Relaxed structures from a DFT study of Pd on Al's site paired with one Al vacancy in PdAl (P213)

They can include metastable forms and reference structures, such as a clean host or a free molecule. Learned potentials proposed many of the starting structures, and made any amorphous part.

A periodic cell (Al62Pd65), relaxed in r2SCAN:
127
Lattice="9.731 9.731 0 9.731 0 9.731 9.731 -9.731 0" pbc="T T T"
Pd 10.428 -9.038 0.716
Pd 10.461 -4.164 0.722
Pd 5.587 -4.129 0.742
Pd 15.338 -4.097 0.678
Pd 10.451 0.718 0.723
Pd 15.32 0.717 0.734
Pd 5.637 0.757 0.71
Al 6.595 3.223 0.723
Pd 10.457 5.597 0.716
Al 11.438 -6.614 0.769
Al 6.535 -1.663 0.765
Al 11.402 -1.686 0.766
Al 16.274 -1.669 0.759
Al 11.412 3.196 0.756
Al 16.278 3.19 0.769
Al 11.431 8.096 0.783
Pd 13.93 -6.403 1.484
Pd 9.013 -6.615 1.714
Al 8.067 -4.123 1.678
Al 12.925 -4.112 1.712
Pd 4.134 -1.714 1.72
Pd 8.996 -1.703 1.719
Pd 13.876 -1.719 1.728
Pd 18.726 -1.73 1.707
Al 17.792 0.738 1.689
Al 8.047 0.777 1.677
Al 12.921 0.75 1.696
Pd 9.03 3.151 1.704
Pd 13.88 3.153 1.728
Al 8.055 5.63 1.66
Al 12.913 5.629 1.686
Pd 3.209 0.953 2.082
Pd 11.343 -5.613 3.108
Pd 16.362 -5.567 3.109
Al 10.478 -3.186 3.189
Al 15.324 -3.244 3.211
Pd 21.054 -0.851 3.223
Pd 6.533 -0.667 3.156
Pd 11.436 -0.729 3.158
Pd 16.299 -0.735 3.159
Al 20.363 1.621 3.189
Al 10.47 1.665 3.199
Al 15.36 1.673 3.198
Al 5.457 1.756 3.162
Pd 11.439 4.128 3.157
Pd 16.306 4.154 3.156
Al 10.451 6.488 3.202
Al 15.341 6.567 3.201
Al 13.741 9.069 4.032
Pd 8.013 -3.148 4.142
Al 13.836 -0.781 4.126
Al 18.681 -0.768 4.139
Al 8.948 -0.745 4.11
Pd 7.963 1.719 4.136
Pd 12.88 1.701 4.15
Pd 17.77 1.705 4.138
Al 8.965 4.095 4.12
Al 13.84 4.109 4.106
Al 18.698 4.095 4.104
Pd 13.813 -5.951 4.152
Pd 12.881 -3.176 4.153
Pd 17.735 -3.16 4.152
Pd 12.881 6.57 4.153
Al 21.285 3.144 5.517
Pd 15.254 -8.99 5.554
Al 16.164 -6.518 5.578
Pd 10.473 -4.177 5.574
Pd 20.172 -4.159 5.6
Pd 15.336 -4.114 5.627
Al 11.409 -1.701 5.625
Al 16.266 -1.683 5.637
Al 21.117 -1.684 5.644
Pd 10.448 0.707 5.586
Pd 15.319 0.718 5.585
Pd 20.206 0.741 5.584
Al 11.397 3.178 5.625
Al 16.3 3.189 5.612
Pd 15.317 5.596 5.581
Al 16.261 8.081 5.606
Al 12.951 -4.153 6.509
Pd 23.595 -1.668 6.543
Al 8.039 0.765 6.528
Al 12.924 0.751 6.543
Al 17.787 0.758 6.542
Pd 13.892 3.153 6.544
Pd 18.79 3.151 6.55
Al 12.914 5.636 6.536
Al 17.805 5.62 6.525
Pd 18.712 -6.595 6.571
Al 17.776 -4.118 6.55
Pd 9.005 -1.709 6.573
Pd 13.866 -1.71 6.601
Pd 18.728 -1.719 6.602
Al 22.624 0.79 6.55
Pd 13.877 -6.621 6.733
Pd 16.318 -5.582 8.04
Pd 21.174 -5.594 8.014
Pd 11.447 -0.725 8.017
Pd 16.303 -0.714 8.03
Pd 21.172 -0.723 8.035
Pd 26.051 -0.713 8.018
Al 20.246 1.688 8.045
Pd 21.187 4.145 8.007
Pd 16.324 4.161 7.995
Al 20.229 6.536 8.039
Al 15.359 6.581 8.017
Al 15.353 -3.184 8.068
Al 20.213 -3.192 8.065
Al 10.485 1.671 8.056
Al 15.364 1.682 8.05
Al 25.105 1.665 8.075
Al 18.734 4.12 8.947
Al 13.853 4.16 8.872
Pd 17.749 -8.022 9.016
Al 18.716 -5.636 8.983
Pd 17.747 -3.155 9.031
Pd 12.879 -3.142 9.014
Pd 22.619 -3.143 9.013
Al 18.701 -0.751 8.98
Al 23.574 -0.757 8.981
Al 13.822 -0.711 9.024
Pd 12.903 1.717 8.964
Pd 17.775 1.73 8.989
Al 23.566 4.123 9.029
Pd 17.756 6.583 8.993
Al 18.718 8.968 8.975
Pd 22.613 1.702 9.052

A periodic cell (Al62Pd65), relaxed in r2SCAN:
127
Lattice="9.731 9.731 0 9.731 0 9.731 9.731 -9.731 0" pbc="T T T"
Pd 10.455 -9.035 0.71
Pd 5.573 -4.172 0.705
Pd 10.469 -4.131 0.726
Pd 15.311 -4.145 0.728
Pd 5.574 0.725 0.723
Pd 10.422 0.715 0.748
Al 16.238 3.144 0.685
Pd 10.43 5.582 0.714
Al 11.409 8.011 0.713
Al 11.391 -6.549 0.755
Al 6.542 -1.678 0.753
Al 11.418 -1.661 0.762
Al 16.268 -1.672 0.765
Pd 15.313 0.719 0.772
Al 6.524 3.193 0.784
Al 11.38 3.206 0.757
Al 3.187 0.727 1.64
Al 12.912 5.588 1.647
Pd 8.993 -6.594 1.699
Pd 13.834 -6.58 1.687
Al 8.052 -4.119 1.658
Al 12.937 -4.139 1.722
Pd 4.138 -1.751 1.679
Pd 9.012 -1.704 1.729
Pd 13.88 -1.72 1.725
Pd 18.746 -1.718 1.706
Al 12.908 0.739 1.708
Al 17.78 0.746 1.665
Al 8.027 0.777 1.696
Pd 13.863 3.137 1.71
Pd 8.999 3.159 1.725
Al 8.033 5.625 1.698
Pd 11.378 -5.598 3.13
Pd 21.156 -0.765 3.109
Pd 6.565 -0.725 3.128
Pd 16.304 4.126 3.125
Pd 16.324 -5.572 3.187
Al 10.486 -3.184 3.189
Al 15.328 -3.231 3.221
Pd 11.423 -0.715 3.175
Pd 16.319 -0.73 3.165
Al 5.556 1.742 3.204
Al 10.452 1.678 3.215
Al 15.35 1.672 3.192
Al 20.2 1.651 3.177
Pd 11.431 4.135 3.156
Al 10.487 6.525 3.183
Al 15.353 6.518 3.167
Pd 12.826 -8.218 4.124
Pd 8.018 -3.166 4.13
Pd 17.775 -3.119 4.138
Al 13.845 -0.758 4.114
Al 8.936 -0.735 4.122
Al 18.734 -0.735 4.11
Pd 17.75 1.713 4.148
Al 8.951 4.118 4.133
Al 13.838 4.095 4.107
Al 18.695 4.106 4.099
Pd 12.88 6.546 4.135
Al 13.83 8.901 4.069
Pd 12.881 -3.129 4.15
Pd 7.965 1.748 4.178
Pd 12.87 1.707 4.151
Pd 13.803 -5.779 4.49
Pd 15.303 -9.096 5.462
Pd 10.463 -4.154 5.578
Pd 20.197 -4.138 5.588
Al 11.407 -1.679 5.629
Al 21.163 -1.659 5.611
Al 16.32 -1.614 5.642
Pd 10.412 0.721 5.604
Pd 15.317 0.738 5.59
Pd 20.222 0.735 5.61
Al 11.388 3.186 5.624
Al 16.278 3.198 5.621
Al 21.225 3.205 5.561
Pd 15.317 5.583 5.58
Al 16.288 8.024 5.616
Al 16.007 -6.551 5.738
Pd 15.441 -4.004 5.655
Al 13.004 -4.189 6.456
Al 17.832 -4.058 6.545
Al 12.907 0.761 6.536
Al 12.924 5.625 6.548
Al 17.793 5.623 6.544
Pd 18.708 -6.563 6.578
Pd 9.003 -1.709 6.579
Pd 13.873 -1.695 6.579
Pd 18.782 -1.676 6.585
Pd 23.613 -1.713 6.57
Al 7.955 0.807 6.576
Al 17.806 0.781 6.553
Al 22.783 0.846 6.62
Pd 13.87 3.157 6.579
Pd 18.767 3.171 6.563
Pd 24.933 1.84 7.887
Pd 21.175 -5.584 8.017
Pd 16.392 -5.458 8.035
Pd 26.029 -0.766 8.021
Pd 11.442 -0.727 8.013
Pd 16.323 -0.692 8.031
Pd 21.204 -0.705 8.013
Al 10.471 1.676 8.043
Al 20.212 1.686 8.05
Pd 16.303 4.147 8.021
Pd 21.21 4.145 7.98
Al 20.224 6.53 8.039
Al 20.247 -3.168 8.06
Al 15.373 -3.142 8.077
Al 15.348 1.686 8.059
Al 15.351 6.539 8.059
Al 23.636 3.958 8.882
Pd 17.794 -8.019 9.005
Al 18.739 -5.61 8.989
Pd 12.906 -3.221 8.963
Pd 17.787 -3.113 9.031
Pd 22.632 -3.134 9.025
Al 13.838 -0.769 8.969
Al 18.72 -0.73 8.978
Al 23.607 -0.699 8.963
Pd 12.869 1.708 8.995
Pd 17.749 1.734 9.022
Al 13.831 4.113 8.983
Al 18.697 4.109 8.971
Pd 17.749 6.57 9.021
Al 18.693 8.969 8.964
Pd 22.499 1.702 9.082

A periodic cell (Al62Pd65), relaxed in r2SCAN:
127
Lattice="9.731 9.731 0 9.731 0 9.731 9.731 -9.731 0" pbc="T T T"
Pd 10.455 -9.009 0.728
Al 11.467 -6.535 0.697
Pd 10.465 -4.157 0.722
Pd 5.59 -4.141 0.717
Pd 10.447 0.716 0.719
Pd 15.314 0.73 0.715
Pd 5.552 0.767 0.748
Al 11.413 3.187 0.739
Pd 10.477 5.583 0.705
Al 11.421 8.051 0.737
Pd 15.449 -4.021 0.813
Al 6.544 -1.659 0.764
Al 11.422 -1.698 0.782
Al 16.313 -1.63 0.778
Al 6.423 3.233 0.752
Al 16.269 3.194 0.752
Pd 9 -6.587 1.686
Al 13.046 -4.289 1.709
Al 8.061 -4.109 1.677
Pd 4.146 -1.722 1.712
Pd 9 -1.697 1.717
Pd 13.882 -1.724 1.738
Pd 18.775 -1.687 1.721
Al 12.921 0.749 1.672
Al 3.204 0.759 1.689
Al 8.024 0.797 1.675
Al 17.779 0.76 1.684
Pd 13.876 3.15 1.708
Pd 9.025 3.156 1.686
Al 12.932 5.617 1.675
Al 8.12 5.666 1.682
Pd 11.306 -5.611 3.099
Pd 16.46 -5.569 3.108
Pd 21.178 -0.751 3.15
Pd 6.547 -0.666 3.148
Pd 11.434 -0.707 3.148
Pd 11.456 4.139 3.145
Al 10.489 -3.182 3.17
Pd 16.309 -0.721 3.169
Al 10.467 1.681 3.181
Al 15.35 1.674 3.193
Al 20.212 1.656 3.181
Al 5.5 1.837 3.16
Pd 16.293 4.15 3.152
Al 10.507 6.535 3.193
Al 15.36 6.555 3.193
Al 15.339 -3.245 3.255
Pd 13.892 -5.652 3.878
Pd 12.847 -8.147 4.128
Pd 8.018 -3.147 4.143
Pd 12.853 -3.104 4.137
Al 8.947 -0.738 4.098
Al 13.843 -0.75 4.116
Al 18.713 -0.743 4.118
Pd 7.991 1.728 4.138
Pd 12.871 1.708 4.13
Al 9.027 4.107 4.116
Al 13.839 4.103 4.12
Al 18.663 4.109 4.108
Al 13.846 8.936 4.122
Pd 17.785 -3.128 4.164
Pd 17.744 1.722 4.151
Pd 12.891 6.559 4.168
Al 21.2 3.203 5.54
Pd 15.302 -9 5.564
Al 16.206 -6.505 5.562
Pd 10.443 -4.156 5.567
Pd 15.372 -4.097 5.639
Pd 20.203 -4.144 5.607
Al 11.393 -1.69 5.605
Al 16.286 -1.66 5.64
Al 21.144 -1.684 5.635
Pd 10.439 0.714 5.574
Pd 15.31 0.735 5.603
Pd 20.181 0.71 5.597
Al 11.397 3.183 5.623
Al 16.262 3.191 5.645
Pd 15.317 5.588 5.594
Al 16.269 8.065 5.618
Al 12.954 -4.146 6.47
Al 17.802 -4.1 6.549
Al 12.911 0.741 6.51
Al 8.027 0.755 6.524
Pd 13.882 -6.602 6.585
Pd 18.714 -6.59 6.561
Pd 9.007 -1.708 6.566
Pd 13.872 -1.717 6.579
Pd 18.752 -1.696 6.603
Pd 23.613 -1.732 6.601
Al 22.651 0.738 6.56
Al 17.774 0.778 6.557
Pd 13.845 3.152 6.562
Pd 18.771 3.156 6.559
Al 12.947 5.586 6.611
Al 17.779 5.63 6.55
Pd 16.311 -5.591 8.011
Pd 21.12 -5.604 8.006
Pd 11.421 -0.759 7.985
Pd 16.297 -0.683 8.036
Pd 21.182 -0.733 8.043
Pd 26.038 -0.732 8.022
Al 10.454 1.653 8.038
Al 25.085 1.67 8.038
Pd 21.191 4.134 7.982
Pd 16.332 4.17 8.024
Al 20.229 6.522 8.03
Al 15.367 -3.177 8.06
Al 20.232 -3.186 8.068
Al 15.28 1.746 8.109
Al 20.216 1.675 8.051
Al 15.333 6.496 8.1
Pd 17.741 -8.021 9.005
Al 18.698 -5.623 8.971
Pd 12.887 -3.176 8.991
Pd 17.757 -3.144 9.018
Al 13.852 -0.798 8.976
Al 23.577 -0.784 8.997
Al 18.694 -0.737 8.983
Pd 12.808 1.514 8.986
Pd 17.728 1.741 9.017
Pd 22.613 1.698 9.013
Al 18.715 4.116 8.96
Al 23.579 4.1 8.961
Pd 17.781 6.602 9.002
Al 18.715 8.986 8.967
Pd 22.632 -3.175 9.071
Pd 13.822 3.917 9.403

A periodic cell (Al62Pd65), relaxed in r2SCAN:
127
Lattice="9.731 9.731 0 9.731 0 9.731 9.731 -9.731 0" pbc="T T T"
Pd 10.445 -9.024 0.713
Pd 10.458 -4.156 0.728
Pd 15.316 -4.156 0.731
Pd 5.588 -4.142 0.734
Pd 5.569 0.735 0.713
Pd 10.44 0.719 0.72
Pd 15.311 0.711 0.724
Al 11.408 3.187 0.745
Pd 10.449 5.576 0.715
Al 11.403 8.038 0.745
Al 11.397 -6.56 0.754
Al 6.54 -1.658 0.767
Al 11.408 -1.686 0.771
Al 16.267 -1.69 0.771
Al 6.537 3.165 0.752
Al 16.264 3.185 0.752
Pd 13.874 -6.621 1.645
Pd 8.984 -6.602 1.699
Al 8.059 -4.113 1.68
Pd 4.142 -1.716 1.708
Pd 8.999 -1.698 1.722
Pd 13.878 -1.729 1.732
Pd 18.739 -1.722 1.715
Al 3.2 0.744 1.66
Al 12.915 0.75 1.679
Al 17.773 0.736 1.671
Al 8.011 0.778 1.696
Pd 13.872 3.149 1.714
Pd 9.014 3.151 1.697
Al 8.056 5.62 1.678
Al 12.915 5.618 1.673
Al 12.947 -4.173 1.778
Pd 11.305 -5.611 3.12
Pd 16.354 -5.588 3.089
Pd 21.173 -0.738 3.142
Pd 11.439 4.139 3.149
Al 15.306 -3.266 3.244
Al 10.465 -3.172 3.186
Pd 6.535 -0.707 3.154
Pd 11.417 -0.694 3.152
Pd 16.3 -0.74 3.157
Al 10.464 1.683 3.192
Al 15.35 1.671 3.187
Al 20.218 1.651 3.18
Pd 16.296 4.145 3.15
Al 10.493 6.532 3.188
Al 15.354 6.555 3.195
Pd 12.884 -8.097 4.088
Pd 13.83 -5.556 4.137
Pd 17.763 -3.142 4.145
Al 18.712 -0.757 4.111
Al 8.927 -0.732 4.107
Al 13.837 -0.727 4.111
Pd 7.996 1.727 4.121
Pd 12.875 1.72 4.142
Pd 17.744 1.704 4.141
Al 8.965 4.102 4.107
Al 13.835 4.114 4.112
Al 18.673 4.106 4.11
Pd 12.886 6.579 4.147
Al 13.858 8.986 4.097
Pd 8.014 -3.155 4.154
Pd 12.828 -3.038 4.159
Al 16.158 -6.517 5.516
Pd 15.307 -8.981 5.584
Pd 20.187 -4.151 5.588
Pd 10.457 -4.145 5.574
Al 11.389 -1.659 5.645
Al 21.144 -1.679 5.622
Al 16.298 -1.645 5.633
Pd 10.443 0.722 5.588
Pd 15.322 0.733 5.588
Pd 20.192 0.721 5.582
Al 11.399 3.189 5.625
Al 16.282 3.197 5.623
Al 21.232 3.213 5.551
Pd 15.318 5.595 5.587
Al 16.265 8.084 5.614
Pd 15.422 -4.044 5.687
Al 12.969 -4.138 6.469
Al 22.654 0.749 6.53
Al 8.028 0.773 6.513
Al 12.917 0.763 6.534
Al 17.799 0.765 6.543
Al 17.791 5.624 6.548
Pd 18.715 -6.579 6.567
Al 17.815 -4.102 6.568
Pd 9.001 -1.708 6.581
Pd 13.878 -1.692 6.594
Pd 18.762 -1.706 6.59
Pd 23.609 -1.712 6.582
Pd 13.88 3.157 6.575
Pd 18.781 3.154 6.551
Al 12.921 5.625 6.551
Pd 13.883 -6.618 6.653
Pd 16.318 -5.594 8.017
Pd 21.185 -5.593 8.027
Pd 11.444 -0.716 8.024
Pd 16.325 -0.709 8.023
Pd 21.191 -0.724 8.028
Pd 26.046 -0.727 8.03
Al 10.467 1.677 8.043
Al 20.238 1.679 8.044
Pd 16.316 4.145 8.019
Pd 21.195 4.15 7.992
Al 20.227 6.537 8.045
Al 15.367 -3.168 8.088
Al 20.234 -3.189 8.066
Al 15.352 1.677 8.061
Al 25.1 1.667 8.055
Al 15.354 6.543 8.059
Pd 17.746 -8.025 9.005
Al 18.704 -5.622 8.976
Pd 12.887 -3.16 8.998
Pd 17.76 -3.144 9.032
Al 13.847 -0.754 8.983
Al 18.714 -0.753 8.982
Al 23.572 -0.779 8.991
Pd 12.869 1.7 8.992
Pd 17.759 1.715 9.005
Pd 22.618 1.701 9.022
Al 13.847 4.092 8.981
Al 18.723 4.105 8.952
Al 23.576 4.113 8.989
Pd 17.75 6.571 9.016
Al 18.705 8.966 8.973
Pd 22.624 -3.185 9.058
